Relaxed surfaces of Sn2InAgAs4 (I-4)

Miller indices refer to the conventional cell with roughly a = 6.1 Å, c = 11.9 Å. A slab's termination, or an adsorbate's site, needn't be the most stable one. Unless it was free, the lattice is the bulk crystal's, which may come from another functional.

A (001) slab (6 Ag, 24 As, 6 In and 12 Sn atoms), relaxed in r2SCAN+rVV10 with the first 24 atoms held:
48
Lattice="8.5753 0 0 0 8.5753 0 0 0 30.9143" pbc="T T F"
As 2.159 0.039 11.739
As 2.128 4.249 11.739
As 6.447 4.327 11.739
As 6.416 8.536 11.739
Ag 2.144 2.144 13.188
Sn 6.431 2.144 13.188
Sn 2.144 6.431 13.188
Ag 6.431 6.431 13.188
As 0.039 2.128 14.637
As 4.249 2.159 14.637
As 4.327 6.416 14.637
As 8.536 6.447 14.637
Sn 0 0 16.182
In 4.288 0 16.182
In 0 4.288 16.182
Sn 4.288 4.288 16.182
As 6.447 0.039 17.727
As 6.416 4.249 17.727
As 2.159 4.327 17.727
As 2.128 8.536 17.727
Sn 2.144 2.144 19.175
Ag 6.431 2.144 19.175
Ag 2.144 6.431 19.175
Sn 6.431 6.431 19.175
Sn 2.165 3.201 7.161
Sn 6.411 5.374 7.161
Ag 6.449 2.626 7.917
Ag 2.127 5.95 7.917
As 4.119 2.15 8.587
As 0.205 2.185 8.616
As 4.456 6.426 8.587
As 8.371 6.391 8.616
In 0 0 10.184
Sn 4.288 0 10.162
Sn 0 4.288 10.225
In 4.288 4.288 10.215
As 0.008 2.143 20.609
As 4.28 2.142 20.609
As 4.296 6.433 20.609
As 8.567 6.432 20.609
In 0 0 22.237
Sn 4.288 0 22.174
Sn 0 4.288 22.173
In 4.288 4.288 22.235
As 6.407 0.912 23.641
As 6.456 3.382 23.642
As 2.12 5.193 23.642
As 2.168 7.663 23.641

A (001) slab (6 Ag, 24 As, 6 In and 12 Sn atoms), relaxed in r2SCAN+rVV10 with the first 28 atoms held:
48
Lattice="6.0637 0 0 0 12.1273 0 0 0 32.3631" pbc="T T F"
In 0 0 11.643
Sn 3.032 3.032 11.643
In 0 6.064 11.643
Sn 3.032 9.096 11.643
As 4.509 1.499 13.188
As 1.554 4.565 13.188
As 4.509 7.563 13.188
As 1.554 10.628 13.188
Ag 3.032 0 14.636
Sn 0 3.032 14.636
Ag 3.032 6.064 14.636
Sn 0 9.096 14.636
As 1.533 1.477 16.085
As 4.531 4.586 16.085
As 1.533 7.541 16.085
As 4.531 10.65 16.085
Sn 0 0 17.63
In 3.032 3.032 17.63
Sn 0 6.064 17.63
In 3.032 9.096 17.63
As 4.586 1.533 19.175
As 1.477 4.531 19.175
As 4.586 7.596 19.175
As 1.477 10.595 19.175
Sn 3.032 0 20.624
Ag 0 3.032 20.624
Sn 3.032 6.064 20.624
Ag 0 9.096 20.624
As 0.814 5.311 7.25
As 5.386 7.174 7.441
Sn 3.1 6.12 8.464
Sn 2.141 11.321 8.808
Ag 0.42 3.445 8.942
Ag 0.063 9.165 9.011
As 1.545 1.484 10.038
As 4.484 4.526 10.086
As 1.635 7.576 10.124
As 4.414 10.699 10.066
As 1.515 1.513 21.995
As 4.357 4.361 22.053
As 4.3 10.404 22.131
As 1.407 7.497 22.168
In 0.344 5.342 23.295
In 0.016 11.978 23.424
Sn 3.081 2.752 23.714
Sn 2.208 9.651 23.664
As 5.241 1.84 25.129
As 0.934 3.603 25.199

A (100) slab (4 Ag, 16 As, 4 In and 8 Sn atoms), relaxed in r2SCAN+rVV10:
32
Lattice="6.0637 0 0 0 11.9754 0 0 0 26.6044" pbc="T T F"
As 3.952 9.769 7.208
As 2.189 8.029 7.274
Sn 3.552 5.872 8.437
Sn 0.017 8.845 8.719
In 3.259 11.286 9.206
Ag 6.011 3.18 9.494
As 1.701 4.778 10.138
As 4.403 1.463 10.249
As 4.571 7.454 10.329
As 1.147 10.516 10.402
Ag 3.015 9.117 11.518
Sn 2.941 3.125 11.736
In 0.092 6.042 11.815
Sn 5.934 0.179 11.979
As 1.615 7.727 13.22
As 4.655 4.432 13.319
As 4.441 10.419 13.285
As 1.416 1.739 13.385
Sn 3.161 6.167 14.626
In 2.94 0.054 14.79
Sn 0.09 9.113 14.869
Ag 0.017 3.13 15.086
As 1.885 4.529 16.203
As 4.524 1.466 16.276
As 4.692 7.45 16.355
As 1.331 10.766 16.467
Ag 3.084 9.167 17.11
In 5.837 5.298 17.399
Sn 3.015 2.857 17.885
Sn 5.543 11.86 18.167
As 0.843 2.042 19.331
As 5.143 3.782 19.396

A (101) slab (3 Ag, 12 As, 3 In and 6 Sn atoms), relaxed in r2SCAN+rVV10 with the first 10 atoms held:
24
Lattice="6.0637 0 0 -3.0318 6.7115 0 0 0 29.9462" pbc="T T F"
Ag 0 1.301 11.927
As 1.554 6.043 12.61
Sn 3.032 3.972 13.279
As 1.499 1.927 13.899
Sn 0 6.643 14.632
As -1.554 4.658 15.345
In 0 2.603 15.984
As 4.565 0.522 16.673
Ag 3.032 5.274 17.336
As 1.554 3.304 18.019
As -0.869 2.619 7.584
As 0.868 4.284 8.267
Sn 5.565 0.347 8.941
Sn 3.003 2.902 9.163
As 1.797 0.729 10.01
In 0.012 5.2 10.602
As 4.482 3.259 11.32
Sn 3.051 1.266 18.674
As -1.409 5.826 19.249
Sn 0.116 3.853 20.129
As 4.625 1.81 20.741
In 2.782 6.16 20.998
Ag 2.855 2.998 21.969
As 1.14 4.706 22.387

A (103) slab (4 Ag, 16 As, 4 In and 8 Sn atoms), relaxed in r2SCAN+rVV10 with the first 12 atoms held:
32
Lattice="6.0637 0 0 -3.0318 10.8895 0 0 0 27.3813" pbc="T T F"
As -1.477 8.715 11.46
Ag 0 10.763 11.846
As 1.533 1.905 12.244
In 3.032 4.052 12.679
As 1.477 6.154 13.146
Sn 3.032 8.231 13.513
As 1.499 10.326 13.868
Sn 0 1.52 14.347
As 4.586 3.65 14.794
Ag 0 5.699 15.18
As -1.499 7.729 15.578
In 0 9.877 16.014
As -0.748 8.855 7.634
As 1.376 2.358 7.863
As 0.971 7.295 8.518
Sn 2.81 0.311 8.644
Ag 2.932 4.002 8.848
In 3.093 8.777 9.266
As 4.907 0.182 10.052
Sn 0.078 2.495 10.148
As 4.598 4.591 10.571
Sn 0.101 6.704 10.96
As 1.494 1.079 16.48
Sn 3.16 3.068 16.939
As 1.619 5.206 17.074
Sn 2.933 7.377 17.663
As 1.473 9.506 18.213
Ag 5.787 0.847 18.294
In -0.378 4.96 18.73
As 4.368 2.759 19.197
Sn -0.863 9.528 19.472
As -1.666 7.014 19.801

A (211) slab (4 Ag, 16 As, 4 In and 8 Sn atoms), relaxed in r2SCAN+rVV10 with the first 12 atoms held:
32
Lattice="7.3646 0 0 -0.1243 11.303 0 0 0 24.6571" pbc="T T F"
Ag 1.186 2.412 10.506
As 6.147 3.209 10.849
In 7.24 9.677 11.167
As 4.727 10.454 11.528
Sn 6.054 5.638 11.828
As 3.605 6.505 12.167
Sn 4.868 1.599 12.49
As 2.373 2.383 12.769
Ag 3.558 8.863 13.151
As 1.155 9.66 13.494
In 2.372 4.825 13.812
As 7.223 5.602 14.173
As 4.743 0.634 7.551
Sn 6.726 10.268 7.599
As 3.265 8.06 7.94
Ag 5.644 7.716 8.536
As 2.078 4.025 8.601
In 4.274 2.795 8.994
Sn 3.353 10.355 9.205
As 1.063 0.067 9.473
Sn 2.516 6.306 9.753
As 0.031 7.194 10.213
Sn 1.147 0.723 14.543
As 6.033 1.788 14.898
Sn 0.089 8.043 15.137
As 4.974 8.754 15.337
Ag 5.386 4.324 15.405
In 4.366 11.195 15.865
As 3.104 4.739 16.407
Sn 3.323 7.254 16.534
As 1.989 11.252 16.983
As 1.386 8.877 17.349

A (110) slab (3 Ag, 12 As, 3 In and 6 Sn atoms), relaxed in r2SCAN+rVV10 with the first 8 atoms held:
24
Lattice="7.3646 0 0 -2.372 6.9721 0 0 0 25.1737" pbc="T T F"
Sn 0 0 11.527
As -0.017 2.63 11.488
In 2.496 3.486 11.527
As 2.497 6.141 11.566
Ag 3.682 0 13.671
As 3.73 2.555 13.686
Sn -1.186 3.486 13.671
As -1.093 6.104 13.655
As -0.024 2.661 6.644
As 2.333 6.169 7.126
In 7.072 0.327 7.769
Sn 2.017 3.628 7.833
Ag -0.801 3.288 9.08
Sn 3.655 0.062 9.399
As 3.91 2.695 9.37
As -1.13 5.955 9.419
As 0.007 2.649 15.834
As 2.557 6.107 15.751
Sn 2.516 3.48 15.851
In -2.292 6.951 15.907
Sn 3.304 0.219 17.442
Ag 5.796 3.864 17.427
As 3.604 2.711 18.07
As -1.292 6.257 18.231
